Relaxed structures: P42/mnm RuO2(110) on P-3m1 PtSe2(0001)

4 cells of RuO2(110) on 7 of PtSe2(0001), with [001] along [1-100]; the film is strained by +3.9% and +3.3% in the plane and −1.5% along its normal. The learned potential PET-MAD placed the film on the substrate, for up to three pairs of terminations. DFT then relaxed up to 6 Å on each side of the interface, with the rest of the substrate held and the rest of the film rigid, and the same atoms of each slab alone.

The interface (64 O, 21 Pt, 32 Ru and 42 Se atoms), relaxed in r2SCAN+rVV10:
159
Lattice="0 6.461 0 -13.056 -3.2305 0 0 0 40.32" pbc="T T F"
Se -11.186 -2.155 6.939
Se -13.051 1.076 6.939
Se -9.32 1.076 6.939
Se -5.59 1.076 6.939
Se -1.86 1.076 6.939
Se -7.455 4.306 6.939
Se -3.725 4.306 6.939
Pt -11.186 -0.001 8.244
Pt -7.455 -0.001 8.244
Pt -3.725 -0.001 8.244
Pt -13.051 3.23 8.244
Pt -9.32 3.23 8.244
Pt -5.59 3.23 8.244
Pt -1.86 3.23 8.244
Se -13.053 -1.078 9.53
Se -9.323 -1.078 9.53
Se -5.593 -1.078 9.53
Se -11.188 2.153 9.53
Se -7.458 2.153 9.53
Se -3.728 2.153 9.53
Se -1.863 5.383 9.53
Se -11.191 -2.154 12.23
Se -9.326 1.077 12.23
Se -5.595 1.077 12.23
Se -1.865 1.077 12.23
Se -7.461 4.307 12.23
Se -3.73 4.307 12.23
Se 0 4.307 12.23
Pt -11.191 0 13.533
Pt -7.461 0 13.533
Pt -3.73 0 13.533
Pt 0 0 13.533
Pt -9.326 3.231 13.533
Pt -5.595 3.231 13.533
Pt -1.865 3.231 13.533
Se -9.326 -1.077 14.835
Se -5.595 -1.077 14.835
Se -11.191 2.154 14.835
Se -7.461 2.154 14.835
Se -3.73 2.154 14.835
Se 0 2.154 14.835
Se -1.865 5.384 14.835
Se -11.252 -2.132 17.442
Se -9.327 1.1 17.433
Se -7.405 4.328 17.443
Se -5.574 1.094 17.538
Se -0.025 4.325 17.538
Se -1.836 1.116 17.577
Se -3.762 4.345 17.58
Pt -9.327 3.246 18.668
Pt -11.157 0.02 18.773
Pt -7.497 0.019 18.773
Pt -3.696 0.04 18.89
Pt -13.022 3.221 18.86
Pt -5.634 3.221 18.86
Pt -1.903 3.271 18.892
Se -12.988 -1.078 20
Se -5.668 -1.078 20.003
Se -9.329 -1.11 20.134
Se -11.072 2.159 20.062
Se -7.582 2.158 20.062
Se -3.655 2.148 20.257
Se -1.943 5.38 20.255
O -12.554 -1.213 21.729
O -6.12 -1.214 21.73
O -12.687 1.972 21.798
O -5.981 1.972 21.798
Ru -12.614 -2.892 22.936
Ru -9.335 -1.209 22.854
Ru -12.601 0.431 22.946
O -10.599 0.416 22.878
O -8.072 0.416 22.877
Ru -6.069 0.431 22.947
O -4.064 0.375 22.874
O -1.546 0.42 22.88
Ru -2.834 2.021 22.902
O -10.6 3.611 22.853
O -8.07 3.608 22.855
Ru -6.056 3.569 22.936
O -1.551 3.605 22.874
O -4.067 3.654 22.879
Ru -2.78 5.251 22.904
Ru -9.335 2.019 22.959
O -12.595 -1.232 24.109
O -6.075 -1.232 24.109
O -12.598 2.01 24.13
O -6.071 2.01 24.13
O -9.335 -1.226 24.782
O -9.336 2.003 24.821
O -2.806 2.002 24.806
O -2.81 5.233 24.807
Ru -12.601 -1.227 26.008
Ru -6.07 -1.227 26.008
O -11.338 0.382 26.011
Ru -9.336 0.38 25.989
O -7.333 0.383 26.01
O -4.812 0.384 26.009
Ru -2.808 0.389 25.991
O -0.802 0.394 26.009
Ru -12.595 2.006 26.028
Ru -6.076 2.006 26.028
O -11.338 3.625 26.011
Ru -9.335 3.629 25.989
O -7.333 3.626 26.01
O -4.813 3.622 26.011
Ru -2.808 3.619 25.991
O -0.804 3.617 26.008
O -9.335 -1.227 27.198
O -9.335 2.004 27.198
O -2.808 2.004 27.198
O -2.808 5.234 27.198
O -12.603 -1.225 27.927
O -6.075 -1.225 27.927
O -12.603 2.005 27.927
O -6.075 2.005 27.927
Ru -12.604 -2.842 29.112
Ru -9.34 -1.226 29.132
Ru -12.604 0.389 29.112
O -10.592 0.39 29.117
O -8.089 0.39 29.121
Ru -6.076 0.389 29.112
O -4.064 0.39 29.117
O -1.561 0.39 29.121
Ru -9.34 2.004 29.132
Ru -2.812 2.004 29.132
O -10.592 3.62 29.117
O -8.089 3.62 29.121
Ru -6.076 3.619 29.112
O -4.064 3.62 29.117
O -1.561 3.62 29.121
Ru -2.812 5.234 29.132
O -12.604 -1.228 30.293
O -6.076 -1.228 30.293
O -12.604 2.003 30.293
O -6.076 2.003 30.293
O -9.344 -1.229 31.053
O -9.344 2.001 31.053
O -2.816 2.001 31.053
O -2.816 5.232 31.053
Ru -12.609 -1.233 32.151
Ru -6.081 -1.233 32.151
Ru -12.609 1.998 32.151
Ru -6.081 1.998 32.151
O -11.386 0.385 32.296
Ru -9.345 0.386 32.321
O -7.304 0.383 32.294
O -4.858 0.385 32.296
Ru -2.817 0.386 32.321
O -0.776 0.383 32.294
O -11.386 3.615 32.296
Ru -9.345 3.617 32.321
O -7.304 3.613 32.294
O -4.858 3.615 32.296
Ru -2.817 3.617 32.321
O -0.776 3.613 32.294
O -9.344 -1.229 33.356
O -9.344 2.001 33.356
O -2.816 2.001 33.356
O -2.816 5.232 33.356

The strained slab of P42/mnm RuO2(110) alone (64 O and 32 Ru atoms), relaxed in r2SCAN+rVV10:
96
Lattice="0 6.461 0 -13.056 -3.2305 0 0 0 25.6" pbc="T T F"
O -12.602 -1.214 7.026
O -6.074 -1.214 7.026
O -12.602 2.017 7.026
O -6.074 2.017 7.026
Ru -12.601 -2.829 8.052
Ru -12.601 0.402 8.052
O -10.565 0.399 8.099
O -8.11 0.402 8.099
Ru -6.073 0.402 8.052
O -4.037 0.399 8.099
O -1.582 0.402 8.099
O -10.565 3.63 8.099
O -8.11 3.632 8.099
Ru -6.073 3.632 8.052
O -4.037 3.63 8.099
O -1.582 3.632 8.099
Ru -9.337 -1.214 8.231
Ru -9.338 2.016 8.231
Ru -2.809 2.016 8.231
Ru -2.809 5.247 8.231
O -12.601 -1.213 9.33
O -6.073 -1.213 9.33
O -12.601 2.017 9.33
O -6.073 2.017 9.33
O -9.336 -1.213 10.078
O -9.336 2.017 10.078
O -2.808 2.017 10.078
O -2.808 5.248 10.078
Ru -12.6 -1.212 11.234
Ru -6.072 -1.212 11.234
O -11.345 0.403 11.237
O -7.326 0.404 11.236
O -4.816 0.403 11.237
O -0.798 0.404 11.236
Ru -12.6 2.019 11.234
Ru -6.072 2.019 11.234
O -11.345 3.633 11.237
O -7.326 3.635 11.236
O -4.816 3.633 11.237
O -0.798 3.635 11.236
Ru -9.335 0.402 11.252
Ru -2.807 0.402 11.252
Ru -9.335 3.633 11.252
Ru -2.807 3.633 11.252
O -9.334 -1.213 12.436
O -9.334 2.018 12.436
O -2.806 2.018 12.436
O -2.806 5.248 12.436
O -12.602 -1.211 13.164
O -6.074 -1.211 13.164
O -12.602 2.019 13.164
O -6.074 2.019 13.164
Ru -12.602 -2.828 14.35
Ru -12.602 0.403 14.35
Ru -6.074 0.403 14.35
Ru -6.074 3.633 14.35
Ru -9.339 -1.212 14.369
O -10.59 0.404 14.355
O -8.088 0.404 14.359
O -4.062 0.404 14.355
O -1.56 0.404 14.359
Ru -9.339 2.018 14.369
Ru -2.811 2.018 14.369
O -10.59 3.634 14.355
O -8.088 3.634 14.359
O -4.062 3.634 14.355
O -1.56 3.634 14.359
Ru -2.811 5.248 14.369
O -12.602 -1.214 15.531
O -6.074 -1.214 15.531
O -12.602 2.017 15.531
O -6.074 2.017 15.531
O -9.342 -1.215 16.291
O -9.342 2.015 16.291
O -2.814 2.015 16.291
O -2.814 5.246 16.291
Ru -12.607 -1.219 17.389
Ru -6.08 -1.219 17.389
Ru -12.607 2.012 17.389
Ru -6.08 2.012 17.389
O -11.385 0.399 17.534
O -7.303 0.397 17.532
O -4.857 0.399 17.534
O -0.775 0.397 17.532
O -11.385 3.629 17.534
O -7.303 3.627 17.532
O -4.857 3.629 17.534
O -0.775 3.627 17.532
Ru -9.343 0.4 17.559
Ru -2.815 0.4 17.559
Ru -9.343 3.631 17.559
Ru -2.815 3.631 17.559
O -9.342 -1.215 18.594
O -9.342 2.015 18.594
O -2.814 2.015 18.594
O -2.814 5.245 18.594
